Relaxed crystal structures

La4Mg3Co2 (P2/m), relaxed in r2SCAN:
{"group": "P2/m", "cell": {"a": 7.987, "b": 3.795, "c": 8.663, "beta": 110.04}, "sites": [["La", "2m", 0.0961, 0, 0.7192], ["La", "2m", 0.3952, 0, 0.1815], ["Mg", "1b", 0, 0.5, 0], ["Mg", "2n", 0.2998, 0.5, 0.4979], ["Co", "2n", 0.3527, 0.5, 0.902]]}

Y3Co2B2N3 (I4/mmm), relaxed in r2SCAN:
{"group": "I4/mmm", "cell": {"a": 3.458, "c": 19.902}, "sites": [["Y", "2a", 0, 0, 0], ["Y", "4e", 0, 0, 0.3758], ["Co", "4d", 0, 0.5, 0.25], ["B", "4e", 0, 0, 0.1939], ["N", "2b", 0, 0, 0.5], ["N", "4e", 0, 0, 0.118]]}

Sc2Co3Si5 (Ibam), relaxed in r2SCAN:
{"group": "Ibam", "cell": {"a": 9.168, "b": 11.202, "c": 5.284}, "sites": [["Sc", "8j", 0.2694, 0.3596, 0], ["Co", "8j", 0.0992, 0.1417, 0], ["Co", "4b", 0.5, 0, 0.25], ["Si", "4a", 0, 0, 0.25], ["Si", "8g", 0, 0.2841, 0.25], ["Si", "8j", 0.3311, 0.0948, 0]]}

Fe3Co4Si (R-3m), relaxed in r2SCAN:
{"group": "R-3m", "cell": {"a": 3.987, "c": 19.57}, "sites": [["Si", "3a", 0, 0, 0], ["Co", "6c", 0, 0, 0.1248], ["Fe", "6c", 0, 0, 0.2506], ["Co", "6c", 0, 0, 0.3744], ["Fe", "3b", 0, 0, 0.5]]}
